Relaxed structures: F-43m InSb(110) on Cmce P(010)

1 cell of InSb(110) on 2 of P(010), with [1-10] along [001]; the film is strained by +0.7% and −2.9% in the plane and +0.5% along its normal. The learned potential PET-MAD placed the film on the substrate, for up to three pairs of terminations. DFT then relaxed up to 6 Å on each side of the interface, with the rest of the substrate held and the rest of the film rigid, and the same atoms of each slab alone.

The slab of Cmce P(010) alone (40 P atoms), relaxed in r2SCAN+rVV10:
40
Lattice="0 4.4837 0 -6.5743 0 0 0 0 38.4" pbc="T T F"
P -3.295 0.436 7.506
P -0.008 0.436 7.506
P -4.939 1.893 7.513
P -1.651 1.893 7.513
P -4.938 2.674 9.603
P -1.651 2.674 9.603
P -3.296 4.137 9.598
P -0.009 4.137 9.598
P -4.931 0.387 12.818
P -1.644 0.387 12.818
P -3.287 1.855 12.818
P 0 1.855 12.818
P -3.287 2.629 14.929
P 0 2.629 14.929
P -4.931 4.097 14.929
P -1.644 4.097 14.929
P -3.287 0.387 18.148
P 0 0.387 18.148
P -4.931 1.855 18.148
P -1.644 1.855 18.148
P -4.931 2.629 20.259
P -1.644 2.629 20.259
P -3.287 4.097 20.259
P 0 4.097 20.259
P -4.931 0.387 23.478
P -1.644 0.387 23.478
P -3.287 1.855 23.478
P 0 1.855 23.478
P -3.287 2.629 25.589
P 0 2.629 25.589
P -4.931 4.097 25.589
P -1.644 4.097 25.589
P -6.569 0.33 28.807
P -3.281 0.331 28.808
P -4.925 1.805 28.805
P -1.637 1.805 28.805
P -4.925 2.575 30.924
P -1.638 2.575 30.925
P -6.569 4.042 30.926
P -3.281 4.042 30.926

The strained slab of F-43m InSb(110) alone (10 In and 10 Sb atoms), relaxed in r2SCAN+rVV10:
20
Lattice="0 4.4837 0 -6.5743 0 0 0 0 34.56" pbc="T T F"
Sb -2.052 4.179 6.559
In -3.469 1.937 7.412
In -0.732 4.178 9.079
Sb -5.607 1.937 9.203
In -3.944 1.932 11.481
Sb -2.265 4.175 11.481
Sb -5.552 1.933 13.8
In -0.657 4.174 13.8
In -3.944 1.932 16.119
Sb -2.265 4.175 16.119
Sb -5.552 1.933 18.438
In -0.657 4.174 18.438
In -3.944 1.932 20.757
Sb -2.265 4.175 20.757
Sb -5.552 1.933 23.076
In -0.657 4.174 23.076
Sb -2.313 4.18 25.358
In -4.004 1.938 25.46
In -0.177 4.178 27.14
Sb -5.341 1.936 27.978
